Relaxed structures: amorphous Mg45Hf31Zr24 oxide

A learned potential made each cell by melting and quenching, and DFT then relaxed it at 0 K.

A cell of the glass, with its volume free (Hf12Mg17O59Zr9), relaxed in r2SCAN+rVV10:
97
Lattice="10.5026 0 0 0 10.5026 0 0 0 10.5026" pbc="T T T"
Mg 7.822 2.413 0.012
Mg 3.872 6.522 0.003
Mg 9.867 0.49 0.523
O 3.258 9.919 0.483
Zr 1.548 8.548 0.568
O 6.221 3.27 0.728
O 0.561 4.38 0.658
O 0.974 1.702 0.799
O 3.57 2.317 0.816
O 8.119 5.866 0.92
Zr 5.621 9.295 0.925
Hf 8.54 7.968 1.132
O 2.419 6.909 1.383
O 8.833 1.961 1.548
O 4.858 6.067 1.523
O 6.461 0.436 1.788
Hf 2.554 0.896 1.828
O 9.144 9.761 2.013
O 6.913 8.047 2.144
Hf 10.492 2.969 2.176
Zr 6.307 5.013 2.208
O 1.285 9.781 2.165
O 10.141 7.373 2.341
Mg 1.068 5.805 2.388
O 4.456 8.697 2.464
Mg 5.52 1.962 2.581
O 10.168 4.66 3.116
Hf 3.577 6.959 3.144
Hf 8.097 0.677 3.222
O 5.082 3.737 3.155
O 1.557 2.252 3.301
O 3.854 1.238 3.407
O 2.701 5.011 3.513
Hf 0.248 8.928 3.749
O 9.516 2.161 3.839
O 7.587 5.147 3.903
Mg 9.292 6.238 3.884
O 5.396 6.338 3.939
Mg 5.845 8.309 3.891
O 1.64 7.404 3.958
O 6.828 1.958 4.206
Hf 3.375 3.288 4.226
O 6.956 9.76 4.376
O 9.471 10.4 4.661
Mg 8.843 3.809 4.834
O 1.578 10.186 4.809
Mg 3.614 10.225 4.931
O 9.395 7.927 5.009
O 3.964 8.206 4.971
Hf 0.463 1.428 5.1
Zr 6.203 5.433 5.559
O 9.92 5.407 5.592
O 2.059 2.699 5.796
O 4.69 3.904 5.813
Mg 2.391 7.271 5.761
Hf 8.054 9.399 5.996
O 4.5 1.097 6.127
Zr 6.227 2.049 6.191
O 9.927 2.882 6.206
O 7.346 7.086 6.249
O 7.376 3.929 6.276
Mg 0.853 4.242 6.544
O 7.76 0.815 6.841
O 2.466 5.568 6.837
Hf 9.434 6.778 6.908
O 0.137 0.579 7.012
O 0.932 7.655 7.042
Mg 2.859 1.621 7.269
O 6.414 9.166 7.416
O 9.175 8.764 7.614
Mg 3.95 4.516 7.667
O 5.61 5.685 7.746
O 2.607 10.278 7.798
Zr 9.66 2.119 8.049
Zr 0.769 9.484 7.997
O 0.001 5.327 8.125
Mg 7.181 4.401 8.213
O 6.292 2.648 8.376
Zr 6.565 7.49 8.411
O 0.911 2.746 8.519
O 3.599 2.777 8.622
O 8.173 6.197 8.574
Hf 1.672 6.323 8.577
Mg 7.265 10.414 8.732
Mg 3.87 9.524 9.051
O 2.462 8.054 9.242
O 8.686 3.639 9.275
O 8.688 0.972 9.505
O 2.98 5.15 9.484
O 5.445 0.251 9.691
O 5.029 7.945 9.75
Hf 4.996 2.202 9.874
O 0.322 9.714 9.929
Mg 2.034 3.22 10.068
Zr 9.569 5.29 10.085
O 0.166 7.044 10.111
O 7.47 8.751 10.078

A cell of the glass, with its volume free (Hf12Mg18O62Zr10), relaxed in r2SCAN+rVV10:
102
Lattice="10.5734 0 0 0 10.5734 0 0 0 10.5734" pbc="T T T"
O 2.357 1.113 0.011
O 9.076 6.529 0.146
O 4.118 7.306 0.363
Zr 5.404 1.495 0.548
O 6.262 3.432 0.642
O 1.017 3.631 0.583
Hf 4.865 5.036 0.551
Hf 2.111 7.715 0.702
O 1.381 9.582 0.834
O 8.929 3.916 0.899
O 9.773 0.869 0.999
O 3.757 3.3 1.103
O 6.993 0.543 1.426
Zr 7.532 7.044 1.417
Mg 10.291 9.283 1.819
Zr 10.151 2.608 1.872
O 3.308 5.659 1.96
Hf 2.499 0.208 2.055
O 4.377 0.834 2.104
O 5.984 5.717 2.133
O 0.831 7.494 2.291
O 8.58 8.643 2.315
Mg 7.418 3.992 2.409
O 6.013 8.27 2.473
O 3.164 8.696 2.487
O 1.508 1.966 2.645
Hf 2.404 3.921 2.578
Hf 4.488 7.06 2.937
Hf 7.092 9.891 2.964
O 8.357 5.983 3.065
O 0.573 4.5 3.187
Mg 10.3 6.28 3.345
O 0.745 10.093 3.335
O 6.244 2.764 3.494
O 8.965 2.874 3.501
O 8.661 0.332 3.898
Mg 4.676 1.449 3.934
O 3.64 3.385 4.033
Hf 1.777 8.502 4.092
O 3.037 0.268 4.305
O 2.919 6.789 4.294
O 6.158 0.235 4.522
Mg 1.327 1.199 4.541
O 5.468 6.238 4.662
O 10.544 7.803 4.741
Mg 10.196 3.738 4.847
Hf 7.609 1.926 4.891
Zr 5.314 4.047 5.028
Zr 7.6 6.38 5.011
O 7.668 8.453 5.024
O 7.329 4.297 5.221
Zr 9.485 9.603 5.215
O 1.238 2.893 5.566
O 9.558 5.477 5.584
O 4.774 8.636 5.559
O 0.358 0.162 5.939
O 5.76 2.344 6.004
Hf 3.781 6.961 6.148
O 2.221 8.646 6.148
Mg 3.564 10.208 6.096
O 9 2.682 6.326
O 8.048 0.261 6.429
Zr 6.386 9.568 6.426
Mg 2.326 4.217 6.591
O 4.255 4.894 6.568
Mg 0.136 6.734 6.572
O 1.98 6.135 6.948
O 7.281 6.212 7.026
Mg 0.988 1.849 7.216
O 9.884 8.49 7.209
Zr 8.468 4.496 7.276
O 5.058 0.082 7.416
O 2.43 0.456 7.504
Hf 1.036 9.548 7.722
Mg 8.844 1.372 7.915
Mg 5.87 1.955 7.941
O 4.488 7.23 8.08
O 6.982 8.607 8.119
O 1.651 3.405 8.237
O 6.773 3.821 8.221
Mg 5.595 5.425 8.181
O 9.745 6.007 8.29
O 0.009 0.683 8.451
Mg 2.686 6.448 8.786
O 9.373 3.529 8.9
Mg 3.667 0.258 8.968
Zr 8.73 7.819 8.969
O 2.07 8.512 9.124
O 7.382 1.325 9.315
O 4.464 2.063 9.311
O 3.842 4.837 9.395
Hf 5.487 8.244 9.651
Zr 2.678 3.05 9.862
Mg 7.708 3.212 9.931
O 9.718 9.25 9.881
Hf 10.252 4.98 10.089
O 6.301 6.222 10.06
O 1.351 6.159 10.227
O 4.917 10.067 10.231
Mg 0.511 0.31 10.25
Mg 8.162 10.486 10.537
O 7.297 8.569 10.563

A cell of the glass, with its volume free (Hf12Mg18O60Zr9), relaxed in r2SCAN+rVV10:
99
Lattice="10.653 0 0 0 10.653 0 0 0 10.653" pbc="T T T"
O 7.661 2.406 0.092
Mg 9.245 7.72 0.319
Hf 1.969 8.857 0.266
Mg 5.843 8.777 0.419
Zr 1.245 4.501 0.568
O 2.812 10.645 0.581
O 6.088 4.899 0.678
Mg 1.532 1.494 0.823
O 4.85 2.243 1.124
O 3.257 4.881 1.104
Zr 4.591 6.332 1.528
O 3.307 7.956 1.473
O 10.291 0.962 1.586
O 0.592 6.035 1.693
O 5.767 10.273 1.689
Zr 7.139 3.395 1.817
O 8.745 8.867 1.926
O 1.443 3.069 2.091
O 0.956 8.866 2.114
O 6.075 7.593 2.418
O 8.937 3.602 2.522
Hf 4.856 1.128 2.811
Hf 10.111 10.06 2.931
Mg 2.801 9.136 2.98
Hf 7.098 9.376 3.04
Mg 10.479 2.536 3.074
Mg 2.878 4.113 3.062
O 3.166 0.296 3.427
O 6.463 2.234 3.426
O 6.679 4.814 3.422
O 4.223 5.873 3.475
Zr 0.645 6.816 3.491
O 8.381 0.147 3.745
O 3.802 2.668 4.058
O 0.731 0.277 4.245
Mg 8.489 4.507 4.288
Hf 6.163 6.573 4.317
O 5.818 10.56 4.29
O 1.896 5.309 4.419
O 2.204 7.943 4.409
O 9.889 5.858 4.483
O 10.239 8.427 4.492
O 7.507 8.11 4.575
Mg 5.518 3.574 4.67
O 0.716 2.769 4.913
Hf 2.339 1.385 5.072
O 8.558 2.787 5.189
Hf 3.36 6.48 5.319
O 4.827 7.845 5.284
Hf 7.232 1.087 5.408
Mg 1.159 9.352 5.386
O 7.569 5.844 5.685
O 4.944 5.166 5.764
Hf 9.01 7.291 5.793
Mg 4.86 9.719 5.763
Mg 1.486 4.251 6.033
O 2.995 10.285 5.976
O 6.105 2.576 6.326
O 8.881 0.519 6.439
Hf 9.962 2.183 6.429
O 2.829 2.833 6.706
O 6.351 10.365 6.837
O 0.88 0.907 6.963
Mg 6.306 5.474 7.13
O 2.549 6.346 7.157
O 0.765 8.876 7.202
O 8.705 8.544 7.307
Mg 4.591 3.304 7.423
O 10.031 6.181 7.384
O 0.416 3.638 7.522
Mg 2.349 9.925 7.792
Mg 9.923 10.085 7.755
O 6.184 7.276 8.014
O 9.022 2.513 8.339
Zr 0.938 7.164 8.313
Zr 7.093 9.204 8.333
O 7.583 4.692 8.413
Zr 1.71 2.191 8.482
O 3.185 0.77 8.593
Mg 4.165 6.858 8.611
Mg 7.1 2.742 8.663
O 4.908 4.989 8.661
Hf 9.643 4.596 8.849
O 5.255 2.412 9.092
O 2.742 8.296 9.08
O 8.582 10.509 9.247
O 0.932 5.491 9.475
O 0.622 0.831 9.64
O 5.531 9.957 9.561
Hf 6.844 6.12 9.772
O 0.251 8.226 10.003
Zr 4.484 0.864 10.104
O 2.564 2.921 10.165
O 7.466 8.057 10.186
Zr 9.367 1.39 10.268
O 10.437 3.319 10.348
O 8.842 5.85 10.295
Mg 4.465 3.821 10.37
O 5.05 7.111 10.383

A cell of the glass, with its volume free (Hf12Mg17O59Zr9), relaxed in r2SCAN+rVV10:
97
Lattice="10.7519 0 0 0 10.7519 0 0 0 10.7519" pbc="T T T"
O 6.361 4.586 0.176
O 10.153 8.85 0.222
O 3.776 3.57 0.425
O 6.102 2.005 0.636
O 7.758 9.589 0.673
Hf 9.502 10.726 0.767
Mg 1.257 8.972 0.943
O 10.015 2.864 1.063
Zr 7.9 2.998 1.072
Hf 5.425 6.291 1.094
Zr 8.421 7.705 1.084
O 5.171 10.537 1.337
O 1.965 5.154 1.398
O 2.611 10.305 1.76
Mg 0.465 4.122 2.098
O 4.305 7.816 2.056
O 8.062 1.135 2.216
Mg 3.486 3.649 2.307
O 6.966 6.794 2.303
O 10.577 0.13 2.44
O 1.309 7.823 2.39
Mg 6.072 1.212 2.475
Mg 2.788 6.574 2.452
O 1.8 2.779 2.619
O 4.62 5.217 2.702
O 7.444 3.866 2.834
Hf 1.596 0.92 2.922
O 9.284 7.967 2.884
Hf 4.208 9.584 2.952
O 10.309 5.293 3.372
O 4.89 2.631 3.457
Mg 9.226 0.813 3.795
Zr 0.248 7.151 3.893
Mg 7.832 7.226 3.965
O 5.781 10.667 3.971
O 3.26 0.429 4.09
Mg 8.893 4.278 4.131
Zr 5.904 4.456 4.172
O 2.139 6.204 4.236
O 0.873 0.948 4.775
O 9.299 2.535 4.802
O 3.612 8.768 4.812
O 7.592 5.462 5.034
Hf 4.859 1.423 5.141
O 0.896 8.907 5.204
O 6.902 8.062 5.445
Mg 7.001 9.947 5.444
O 9.607 7.401 5.522
O 8.904 10.526 5.475
O 4.698 5.357 5.589
Zr 3.328 6.879 5.648
O 6.202 2.932 5.663
Zr 2.237 10.29 5.777
Zr 10.559 1.976 6.222
Hf 10.062 9.191 6.535
O 6.085 0.517 6.553
O 3.446 1.387 6.573
Hf 7.975 6.865 6.691
O 0.977 3.399 6.845
O 1.778 6.563 6.877
O 0.535 0.222 7.139
Hf 7.152 2.213 7.362
Mg 5.02 5.229 7.544
O 2.926 9.652 7.553
Mg 0.514 5.201 7.684
O 4.14 7.194 7.654
O 9.146 2.162 7.788
O 8.633 8.459 7.787
Mg 4.527 0.181 8.017
Mg 2.524 2.633 7.988
O 9.253 5.713 7.97
O 6.559 6.385 8.047
O 0.498 8.597 8.15
O 6.412 3.839 8.269
Hf 2.393 7.743 8.549
O 3.721 4.113 8.572
O 6.163 1.365 8.872
Mg 1.194 10.317 8.882
Mg 5.465 7.758 9.059
Mg 10.137 7.457 9.287
O 3.59 1.345 9.421
O 1.083 3.521 9.438
O 1.171 6.305 9.391
Hf 7.701 5.441 9.498
O 5.257 9.689 9.46
Hf 10.155 2.486 9.756
Zr 5.044 2.969 9.796
O 8.558 3.699 9.959
O 2.301 9.145 10.075
O 0.214 0.667 10.2
O 8.384 1.162 10.333
Zr 2.487 4.93 10.264
O 3.939 6.494 10.29
Hf 6.512 0.113 10.531
O 6.716 7.172 10.497
O 9.161 6.32 10.617
Mg 3.61 10.452 10.713

A cell of the glass, with its volume free (Hf12Mg17O59Zr9), relaxed in r2SCAN+rVV10:
97
Lattice="10.5184 0 0 0 10.5184 0 0 0 10.5184" pbc="T T T"
O 6.905 9.028 0.057
Mg 0.673 3.587 0.181
O 3.875 8.601 0.246
Zr 6.662 0.45 0.445
Mg 9.568 9.28 0.491
O 4.756 5.425 0.625
O 7.612 5.02 0.781
O 10.352 5.252 1.1
O 2.225 6.484 1.139
O 6.694 2.532 1.221
O 9.402 2.845 1.197
O 9.043 7.53 1.217
O 0.815 8.643 1.236
O 1.129 0.713 1.429
O 2.135 3.359 1.534
Hf 3.063 1.676 1.59
O 8.445 10.465 1.642
Zr 4.008 7.148 1.726
O 5.114 0.378 1.797
Hf 5.912 4.378 1.941
Mg 7.512 8.5 2.052
Hf 0.504 6.758 2.247
O 4.525 2.959 2.607
Mg 8.959 4.583 2.562
O 5.7 7.977 2.644
Zr 9.377 1.526 2.746
Hf 1.382 9.766 2.85
Mg 3.023 4.346 2.981
O 4.616 5.655 3.191
O 2.979 8.382 3.171
Mg 5.841 1.605 3.326
Mg 4.59 9.548 3.277
O 2.864 0.61 3.437
O 7.12 4.997 3.386
O 1.756 5.729 3.635
O 7.705 1.711 3.777
O 9.768 5.934 3.762
O 0.032 0.334 3.888
O 0.435 8.211 3.896
O 9.949 3.26 3.956
O 7.839 8.081 3.967
Hf 6.294 6.672 4.328
O 5.128 0.246 4.648
O 2.54 3.381 4.712
Hf 0.649 4.529 4.902
Mg 1.965 7.306 4.865
Hf 9.364 7.576 5.151
Hf 3.433 1.498 5.28
O 5.135 8.136 5.403
Mg 7.95 2.24 5.599
O 5.092 2.679 5.629
Mg 0.274 0.45 5.779
Mg 3.991 4.286 5.813
O 7.821 6.406 5.88
O 5.402 5.628 5.958
O 0.22 6.333 6.099
O 2.712 5.698 6.268
O 9.879 9.25 6.44
Hf 5.687 9.865 6.422
O 1.882 1.245 6.453
O 2.313 8.272 6.537
O 6.931 0.929 6.734
O 9.426 1.442 6.675
O 0.679 3.897 6.879
Zr 3.999 7.196 6.945
O 7.499 3.501 7.019
O 4.288 0.662 7.149
Hf 6.943 5.392 7.36
O 7.284 9.045 7.456
Hf 5.673 2.286 7.701
O 3.906 3.436 7.776
Zr 1.255 5.685 7.849
Mg 0.712 8.75 7.809
Hf 8.6 10.488 7.818
Mg 9.797 2.934 7.867
Mg 2.019 2.614 8.02
O 4.822 8.801 8.032
O 5.323 6.248 8.378
O 2.924 6.633 8.745
O 7.814 6.599 8.743
Mg 6.45 8.001 8.97
O 6.082 3.795 9.139
O 0.271 7.053 9.074
O 1.965 9.531 9.074
O 0.499 2.191 9.187
O 9.345 4.358 9.194
O 9.903 9.866 9.212
O 5.52 0.878 9.339
O 2.02 4.362 9.268
Zr 4.048 4.897 9.313
Zr 3.852 10.085 9.324
O 8.006 1.395 9.352
Mg 0.979 0.531 9.927
O 3.029 1.277 10.154
Zr 7.938 3.242 10.235
Zr 9.114 6.2 10.188
Mg 1.964 7.82 10.181

A cell of the glass, with its volume free (Hf12Mg18O62Zr10), relaxed in r2SCAN+rVV10:
102
Lattice="10.6622 0 0 0 10.6622 0 0 0 10.6622" pbc="T T T"
Hf 5.219 2.236 0.027
O 1.047 8.594 0.099
O 3.806 8.737 0.123
O 0.583 4.4 0.206
Mg 0.412 6.713 0.172
O 9.278 1.92 0.349
O 4.6 5.586 0.631
Mg 8.078 6.852 0.726
O 6.831 0.7 1.012
Mg 10.23 9.589 0.989
Zr 2.594 10.243 0.968
O 6.491 3.417 1.071
O 2.135 6.131 1.121
O 3.65 3.097 1.155
Zr 3.841 7.296 1.613
O 8.622 8.65 1.558
O 10.012 6.286 1.719
Hf 7.925 2.303 1.913
O 1.121 2.557 2.211
Mg 5.66 4.816 2.231
Hf 0.378 4.662 2.324
O 5.588 8.66 2.289
O 3.429 0.722 2.401
O 0.707 10.366 2.446
O 7.43 5.884 2.523
O 2.662 8.684 2.544
Hf 7.225 9.71 2.616
O 9.439 3.381 2.657
O 8.727 0.679 2.971
Hf 3.027 2.704 3.088
Mg 9.213 7.371 3.105
O 4.495 6.458 3.291
Hf 10.622 1.447 3.446
O 2.083 4.688 3.425
O 4.51 3.987 3.646
O 7.072 2.882 3.747
Mg 6.269 7.133 3.799
Mg 4.49 10.63 3.868
O 7.826 8.35 4.068
Zr 1.476 9.096 4.098
Zr 8.212 4.492 4.301
O 10.187 5.142 4.263
O 6.355 10.595 4.257
O 10.597 7.989 4.361
O 3.994 1.741 4.722
O 1.473 2.522 4.733
Zr 3.395 5.492 4.778
O 0.653 0.147 5.028
Mg 7.59 1.328 4.982
O 6.751 5.538 4.976
O 9.568 2.156 5.144
Mg 5.445 3.284 5.204
O 3.129 9.981 5.242
O 2.595 7.33 5.433
O 5.461 7.972 5.569
Mg 7.077 9.152 5.676
Hf 2.45 1.205 5.942
Hf 0.19 4.012 5.937
Mg 9.84 7.743 6.119
O 8.294 10.568 6.195
O 2.044 4.718 6.333
O 4.584 4.87 6.331
O 6.573 2.283 6.399
O 8.796 4.337 6.396
Mg 6.171 6.349 6.606
Hf 3.838 8.556 6.595
Zr 10.006 0.681 6.71
O 8.041 7.451 7.04
O 10.61 6.09 7.08
O 0.394 2.602 7.339
O 3.628 1.989 7.363
Mg 1.864 6.407 7.421
O 10.208 9.193 7.41
Mg 5.455 1.225 7.544
O 1.519 0.301 7.611
Mg 3.338 3.919 7.709
O 4.757 10.026 7.667
Mg 7.656 3.12 7.808
O 2.263 8.27 7.979
Hf 8.844 5.756 8.063
O 4.922 7.392 8.073
O 6.83 5.153 8.19
O 9.078 1.545 8.355
Mg 8.643 8.61 8.635
O 3.049 5.614 8.913
Hf 0.906 9.472 8.899
Mg 2.69 1.293 8.971
O 6.53 1.857 9.134
O 9.172 4.067 9.069
O 7.088 9.7 9.101
O 1.997 3.08 9.304
Zr 5.243 5.743 9.332
O 4.599 3.701 9.44
Zr 5.292 8.954 9.414
Zr 10.604 2.817 9.547
O 9.304 6.95 9.655
O 9.62 9.937 9.808
Zr 8.083 0.634 9.867
O 1.397 0.438 10.217
O 4.103 0.585 10.229
O 6.332 7.276 10.239
Hf 2.727 4.495 10.619
